Relaxed structures: ScZr8

In ScZr8, every Sc atom was replaced by Mg, Ti, Y or Lu. Each began in the structure of ScZr8, and the atoms and the lattice relaxed within its symmetry.

ScZr8 (P6/mmm), relaxed in PBEsol:
{"group": "P6/mmm", "cell": {"a": 8.594, "c": 3.121}, "sites": [["Sc", "1a", 0, 0, 0], ["Zr", "2c", "1/3", "2/3", 0], ["Zr", "6k", 0, 0.3354, 0.5]]}

ScZr8 (P6/mmm), relaxed in r2SCAN+SOC:
{"group": "P6/mmm", "cell": {"a": 8.707, "c": 3.163}, "sites": [["Sc", "1a", 0, 0, 0], ["Zr", "2c", "1/3", "2/3", 0], ["Zr", "6k", 0, 0.3357, 0.5]]}

MgZr8 (P6/mmm), relaxed in PBEsol:
{"group": "P6/mmm", "cell": {"a": 8.578, "c": 3.092}, "sites": [["Mg", "1a", 0, 0, 0], ["Zr", "2c", "1/3", "2/3", 0], ["Zr", "6k", 0, 0.3342, 0.5]]}

MgZr8 (P6/mmm), relaxed in r2SCAN+SOC:
{"group": "P6/mmm", "cell": {"a": 8.683, "c": 3.131}, "sites": [["Mg", "1a", 0, 0, 0], ["Zr", "2c", "1/3", "2/3", 0], ["Zr", "6k", 0, 0.3346, 0.5]]}

TiZr8 (P6/mmm), relaxed in PBEsol:
{"group": "P6/mmm", "cell": {"a": 8.539, "c": 3.064}, "sites": [["Ti", "1a", 0, 0, 0], ["Zr", "2c", "1/3", "2/3", 0], ["Zr", "6k", 0, 0.328, 0.5]]}

TiZr8 (P6/mmm), relaxed in r2SCAN+SOC:
{"group": "P6/mmm", "cell": {"a": 8.644, "c": 3.11}, "sites": [["Ti", "1a", 0, 0, 0], ["Zr", "2c", "1/3", "2/3", 0], ["Zr", "6k", 0, 0.328, 0.5]]}

YZr8 (P6/mmm), relaxed in PBEsol:
{"group": "P6/mmm", "cell": {"a": 8.687, "c": 3.163}, "sites": [["Y", "1a", 0, 0, 0], ["Zr", "2c", "1/3", "2/3", 0], ["Zr", "6k", 0, 0.3401, 0.5]]}

YZr8 (P6/mmm), relaxed in r2SCAN+SOC:
{"group": "P6/mmm", "cell": {"a": 8.807, "c": 3.209}, "sites": [["Y", "1a", 0, 0, 0], ["Zr", "2c", "1/3", "2/3", 0], ["Zr", "6k", 0, 0.3406, 0.5]]}

LuZr8 (P6/mmm), relaxed in PBEsol:
{"group": "P6/mmm", "cell": {"a": 8.644, "c": 3.146}, "sites": [["Lu", "1a", 0, 0, 0], ["Zr", "2c", "1/3", "2/3", 0], ["Zr", "6k", 0, 0.3379, 0.5]]}

LuZr8 (P6/mmm), relaxed in r2SCAN+SOC:
{"group": "P6/mmm", "cell": {"a": 8.756, "c": 3.188}, "sites": [["Lu", "1a", 0, 0, 0], ["Zr", "2c", "1/3", "2/3", 0], ["Zr", "6k", 0, 0.338, 0.5]]}

YZr8 (P6/mmm), held on the lattice of ScZr8, relaxed in r2SCAN:
{"group": "P6/mmm", "cell": {"a": 8.708, "c": 3.164}, "sites": [["Y", "1a", 0, 0, 0], ["Zr", "2c", "1/3", "2/3", 0], ["Zr", "6k", 0, 0.3402, 0.5]]}

YZr8 (P6/mmm), held on the lattice of ScZr8, relaxed in PBEsol:
{"group": "P6/mmm", "cell": {"a": 8.594, "c": 3.121}, "sites": [["Y", "1a", 0, 0, 0], ["Zr", "2c", "1/3", "2/3", 0], ["Zr", "6k", 0, 0.3396, 0.5]]}

YZr8 (P6/mmm), held on the lattice of ScZr8, relaxed in r2SCAN+SOC:
{"group": "P6/mmm", "cell": {"a": 8.707, "c": 3.163}, "sites": [["Y", "1a", 0, 0, 0], ["Zr", "2c", "1/3", "2/3", 0], ["Zr", "6k", 0, 0.3401, 0.5]]}
